Relaxed structures: Pnma NiGe(101) on Fm-3m HfO2(110)

2 cells of NiGe(101) on 3 of HfO2(110), with [010] along [1-10]; the film is strained by +4.0% and −3.7% in the plane and −0.8% along its normal. The learned potential PET-MAD placed the film on the substrate, for up to three pairs of terminations. DFT then relaxed up to 6 Å on each side of the interface, with the rest of the substrate held and the rest of the film rigid, and the same atoms of each slab alone.

The interface (24 Ge, 33 Hf, 24 Ni and 66 O atoms), relaxed in r2SCAN+rVV10:
147
Lattice="3.5624 0 0 0 15.1138 0 0 0 44.8" pbc="T T F"
O 1.782 1.212 7.291
O 1.782 3.824 7.288
O 1.782 6.25 7.291
O 1.782 8.862 7.288
O 1.782 11.287 7.291
O 1.782 13.9 7.288
Hf 0.001 5.034 7.546
Hf 0.001 10.072 7.546
Hf 0.001 15.11 7.546
Hf 1.783 2.517 8.943
Hf 1.783 7.554 8.943
Hf 1.783 12.592 8.943
O 0.001 1.262 9.115
O 0.002 3.763 9.114
O 0.001 6.3 9.115
O 0.002 8.801 9.114
O 0.001 11.338 9.115
O 0.002 13.839 9.114
O 1.782 1.262 10.895
O 1.782 3.783 10.895
O 1.782 6.3 10.895
O 1.782 8.821 10.895
O 1.782 11.338 10.895
O 1.782 13.859 10.895
Hf 3.561 0 10.967
Hf 3.561 5.038 10.967
Hf 3.561 10.076 10.967
O 0 1.259 12.681
Hf 1.781 2.519 12.681
O 0 3.779 12.681
O 0 6.297 12.681
Hf 1.781 7.557 12.681
O 0 8.816 12.681
O 0 11.335 12.681
Hf 1.781 12.595 12.681
O 0 13.854 12.681
Hf 0 0 14.462
O 1.781 1.259 14.462
O 1.781 3.779 14.462
Hf 0 5.038 14.462
O 1.781 6.297 14.462
O 1.781 8.816 14.462
Hf 0 10.076 14.462
O 1.781 11.335 14.462
O 1.781 13.854 14.462
O 0 1.259 16.243
Hf 1.781 2.519 16.243
O 0 3.779 16.243
O 0 6.297 16.243
Hf 1.781 7.557 16.243
O 0 8.816 16.243
O 0 11.335 16.243
Hf 1.781 12.595 16.243
O 0 13.854 16.243
Hf 0 0 18.024
O 1.781 1.259 18.024
O 1.781 3.779 18.024
Hf 0 5.038 18.024
O 1.781 6.297 18.024
O 1.781 8.816 18.024
Hf 0 10.076 18.024
O 1.781 11.335 18.024
O 1.781 13.854 18.024
O 0 1.259 19.805
Hf 1.781 2.519 19.805
O 0 3.779 19.805
O 0 6.297 19.805
Hf 1.781 7.557 19.805
O 0 8.816 19.805
O 0 11.335 19.805
Hf 1.781 12.595 19.805
O 0 13.854 19.805
Hf 0 10.134 21.546
Hf 0 0.017 21.563
O 1.782 1.457 21.633
O 1.781 3.995 21.551
Hf 3.562 5.045 21.554
O 1.783 6.52 21.631
O 1.78 11.512 21.584
O 1.781 14.047 21.552
O 1.781 9.006 21.673
O 0 3.571 23.313
O 0 13.677 23.342
O 0.001 1.08 23.441
O 0.002 6.155 23.378
O 3.561 11.166 23.362
Hf 1.781 2.452 23.534
Hf 1.781 7.541 23.477
O 0.001 8.671 23.539
Hf 1.781 12.547 23.475
O 1.782 3.9 25.032
Hf 0.001 4.935 24.998
O 1.782 13.978 25.022
Hf 0 10.085 25.092
O 1.779 11.362 25.135
Hf 0.001 15.023 25.072
O 1.784 6.366 25.196
O 1.781 1.326 25.33
O 1.781 8.91 25.386
Ge 1.786 6.506 27.152
Ni 1.789 1.286 27.28
Ni 1.789 8.832 27.335
Ge 1.792 14.095 27.539
Ni 0.005 5.116 27.706
Ni 0.011 12.633 27.654
Ge 1.787 3.601 28.035
Ge 1.793 11.12 28.136
Ge 0.008 1.567 28.803
Ge 0.008 9.072 28.848
Ni 1.79 0.127 29.717
Ni 1.79 7.649 29.738
Ge 0.009 13.669 29.744
Ni 0.007 3.776 29.801
Ge 0.009 6.115 29.791
Ni 0.01 11.328 29.819
Ni 0.008 1.6 31.197
Ni 1.791 5.461 31.242
Ni 0.009 9.165 31.237
Ni 1.791 13.006 31.216
Ge 1.789 3.158 31.312
Ge 1.791 10.704 31.326
Ge 1.789 0.19 32.053
Ge 1.789 7.752 32.054
Ge 0.01 5.621 32.778
Ge 0.01 13.178 32.778
Ge 0.009 2.634 33.549
Ge 0.009 10.191 33.549
Ni 0.007 0.336 33.632
Ni 1.79 4.192 33.569
Ni 0.007 7.893 33.632
Ni 1.79 11.749 33.569
Ni 1.79 2.006 35.03
Ni 1.79 9.563 35.03
Ni 0.008 5.719 35.086
Ni 0.008 13.276 35.086
Ge 1.789 7.239 35.181
Ge 1.789 14.796 35.181
Ge 1.79 4.26 35.918
Ge 1.79 11.817 35.918
Ge 0.009 2.161 36.75
Ge 0.009 9.718 36.75
Ni 1.788 0.676 37.267
Ni 0.008 4.411 37.345
Ni 1.788 8.233 37.267
Ni 0.008 11.967 37.345
Ge 0.005 6.709 37.498
Ge 0.005 14.265 37.498

The strained slab of Pnma NiGe(101) alone (24 Ge and 24 Ni atoms), relaxed in r2SCAN+rVV10:
48
Lattice="3.5624 0 0 0 15.1138 0 0 0 24" pbc="T T F"
Ge 1.793 6.654 6.962
Ge 1.793 14.211 6.962
Ni 1.794 1.385 7.076
Ni 0.012 5.13 7.15
Ni 1.794 8.942 7.076
Ni 0.012 12.688 7.15
Ge 1.794 3.65 7.698
Ge 1.794 11.207 7.698
Ge 0.013 1.563 8.477
Ge 0.013 9.12 8.477
Ge 0.013 6.123 9.233
Ge 0.013 13.68 9.232
Ni 1.794 0.089 9.346
Ni 1.794 7.646 9.346
Ni 0.013 3.805 9.402
Ni 0.013 11.362 9.402
Ni 0.012 1.595 10.837
Ni 1.795 5.45 10.79
Ni 0.012 9.151 10.837
Ni 1.795 13.006 10.79
Ge 1.794 3.149 10.905
Ge 1.794 10.706 10.905
Ge 1.793 0.168 11.653
Ge 1.793 7.725 11.653
Ge 0.014 5.613 12.359
Ge 0.014 13.169 12.359
Ge 0.013 2.625 13.13
Ge 0.013 10.182 13.13
Ni 0.011 0.327 13.214
Ni 1.794 4.184 13.151
Ni 0.011 7.884 13.214
Ni 1.794 11.741 13.151
Ni 1.794 1.998 14.612
Ni 1.794 9.554 14.612
Ni 0.012 5.71 14.668
Ni 0.012 13.267 14.668
Ge 1.793 7.231 14.763
Ge 1.793 14.787 14.763
Ge 1.794 4.251 15.499
Ge 1.794 11.808 15.499
Ge 0.013 2.153 16.332
Ge 0.013 9.71 16.332
Ni 1.792 0.667 16.849
Ni 1.792 8.224 16.849
Ni 0.012 4.402 16.926
Ni 0.012 11.959 16.926
Ge 0.009 6.7 17.08
Ge 0.009 14.257 17.08

The interface (24 Ge, 33 Hf, 24 Ni and 66 O atoms), relaxed in r2SCAN+rVV10:
147
Lattice="3.5624 0 0 0 15.1138 0 0 0 44.8" pbc="T T F"
O 1.782 1.212 7.058
O 1.782 3.824 7.056
O 1.782 6.25 7.058
O 1.782 8.862 7.056
O 1.782 11.287 7.058
O 1.782 13.9 7.056
Hf 0.001 5.034 7.313
Hf 0.001 10.072 7.313
Hf 0.001 15.11 7.313
Hf 1.783 2.517 8.71
Hf 1.783 7.554 8.71
Hf 1.783 12.592 8.71
O 0.001 1.262 8.883
O 0.002 3.763 8.882
O 0.001 6.3 8.883
O 0.002 8.801 8.882
O 0.001 11.338 8.883
O 0.002 13.839 8.882
Hf 3.561 0 10.734
O 1.782 1.262 10.663
O 1.782 3.783 10.662
Hf 3.561 5.038 10.734
O 1.782 6.3 10.663
O 1.782 8.821 10.662
Hf 3.561 10.076 10.734
O 1.782 11.338 10.663
O 1.782 13.859 10.662
O 0 1.259 12.448
Hf 1.781 2.519 12.448
O 0 3.779 12.448
O 0 6.297 12.448
Hf 1.781 7.557 12.448
O 0 8.816 12.448
O 0 11.335 12.448
Hf 1.781 12.595 12.448
O 0 13.854 12.448
Hf 0 0 14.229
O 1.781 1.259 14.229
O 1.781 3.779 14.229
Hf 0 5.038 14.229
O 1.781 6.297 14.229
O 1.781 8.816 14.229
Hf 0 10.076 14.229
O 1.781 11.335 14.229
O 1.781 13.854 14.229
O 0 1.259 16.011
Hf 1.781 2.519 16.011
O 0 3.779 16.011
O 0 6.297 16.011
Hf 1.781 7.557 16.011
O 0 8.816 16.011
O 0 11.335 16.011
Hf 1.781 12.595 16.011
O 0 13.854 16.011
Hf 0 0 17.792
O 1.781 1.259 17.792
O 1.781 3.779 17.792
Hf 0 5.038 17.792
O 1.781 6.297 17.792
O 1.781 8.816 17.792
Hf 0 10.076 17.792
O 1.781 11.335 17.792
O 1.781 13.854 17.792
O 0 1.259 19.573
Hf 1.781 2.519 19.573
O 0 3.779 19.573
O 0 6.297 19.573
Hf 1.781 7.557 19.573
O 0 8.816 19.573
O 0 11.335 19.573
Hf 1.781 12.595 19.573
O 0 13.854 19.573
Hf 0 0.12 21.338
O 1.781 1.39 21.319
O 1.781 3.925 21.319
Hf 0 5.056 21.33
O 1.781 9.028 21.279
Hf 0 10.05 21.34
O 1.781 6.465 21.365
O 1.781 11.556 21.408
O 1.781 14.031 21.669
O 0 1.059 23.138
O 0 3.613 23.116
O 0 6.125 23.144
O 0 8.628 23.062
Hf 1.781 2.474 23.23
O 0 11.204 23.158
Hf 1.781 7.461 23.277
Hf 1.781 12.516 23.261
O 0 13.619 23.872
O 1.781 1.194 24.799
Hf 3.562 4.99 24.842
O 1.781 8.942 24.772
Hf 0 9.951 24.825
O 1.781 3.795 24.852
O 1.781 6.27 24.915
Hf 0 0.147 25.124
O 1.781 11.451 25.058
O 1.781 14.382 26.186
Ge 1.781 11.19 27.034
Ge 1.782 3.619 27.1
Ge 1.781 8.142 27.604
Ni 0 9.766 27.632
Ni 0.001 2.112 27.732
Ge 1.782 0.619 27.762
Ni 1.781 5.843 27.924
Ni 1.781 13.324 27.872
Ni 0 7.537 29.158
Ni 0 15.099 29.247
Ge 0 5.246 29.349
Ni 1.781 3.667 29.437
Ni 1.781 11.275 29.374
Ge 0 12.822 29.356
Ge 0 9.774 30.043
Ge 0 2.234 30.121
Ge 1.781 7.713 30.8
Ge 1.781 0.159 30.86
Ge 1.781 4.735 31.593
Ge 1.781 12.272 31.584
Ni 1.781 2.427 31.716
Ni 0 6.284 31.658
Ni 1.781 9.976 31.668
Ni 0 13.834 31.655
Ni 0.001 4.062 33.102
Ni 0.001 11.619 33.102
Ni 1.782 0.207 33.196
Ge 0 1.761 33.218
Ni 1.782 7.764 33.196
Ge 0 9.318 33.218
Ge 3.56 6.334 33.992
Ge 3.56 13.891 33.992
Ge 1.781 4.223 34.69
Ge 1.781 11.78 34.69
Ni 3.561 2.798 35.428
Ni 3.561 10.355 35.428
Ge 1.78 1.234 35.495
Ge 1.78 8.791 35.495
Ni 1.778 6.461 35.589
Ni 1.778 14.018 35.589
Ni 3.561 0.507 36.798
Ni 3.561 8.064 36.798
Ni 1.779 4.187 36.997
Ni 1.779 11.744 36.997
Ge 3.561 5.764 37.134
Ge 3.561 13.321 37.134
Ge 3.558 2.684 37.785
Ge 3.558 10.241 37.785

The strained slab of Pnma NiGe(101) alone (24 Ge and 24 Ni atoms), relaxed in r2SCAN+rVV10:
48
Lattice="3.5624 0 0 0 15.1138 0 0 0 24" pbc="T T F"
Ge 1.782 3.805 6.633
Ge 1.783 11.363 6.632
Ge 1.782 0.768 7.212
Ge 1.782 8.326 7.213
Ni 0.001 2.33 7.425
Ni 0.001 9.888 7.425
Ni 1.782 6.012 7.622
Ni 1.781 13.569 7.622
Ni 0 0.037 8.799
Ni 0 7.594 8.798
Ge 0 5.277 8.924
Ge 0 12.834 8.924
Ni 1.781 3.727 8.992
Ni 1.781 11.284 8.993
Ge 0 2.271 9.717
Ge 0 9.827 9.717
Ge 1.781 0.189 10.401
Ge 1.782 7.746 10.401
Ge 1.782 4.761 11.175
Ni 0.001 6.319 11.247
Ge 1.782 12.318 11.175
Ni 0 13.875 11.246
Ni 1.781 2.459 11.306
Ni 1.781 10.016 11.306
Ni 0.001 4.115 12.698
Ni 0.001 11.672 12.698
Ni 1.782 0.26 12.792
Ge 0 1.814 12.814
Ni 1.782 7.817 12.792
Ge 0 9.371 12.814
Ge 3.56 6.387 13.589
Ge 3.56 13.944 13.589
Ge 1.781 4.276 14.287
Ge 1.781 11.833 14.287
Ni 3.561 2.851 15.024
Ni 3.561 10.408 15.024
Ge 1.78 1.288 15.091
Ge 1.78 8.844 15.091
Ni 1.779 6.514 15.185
Ni 1.779 14.071 15.185
Ni 3.562 0.56 16.395
Ni 3.562 8.117 16.395
Ni 1.78 4.24 16.593
Ni 1.78 11.797 16.593
Ge 3.561 5.817 16.73
Ge 3.561 13.374 16.73
Ge 3.558 2.737 17.381
Ge 3.558 10.294 17.381
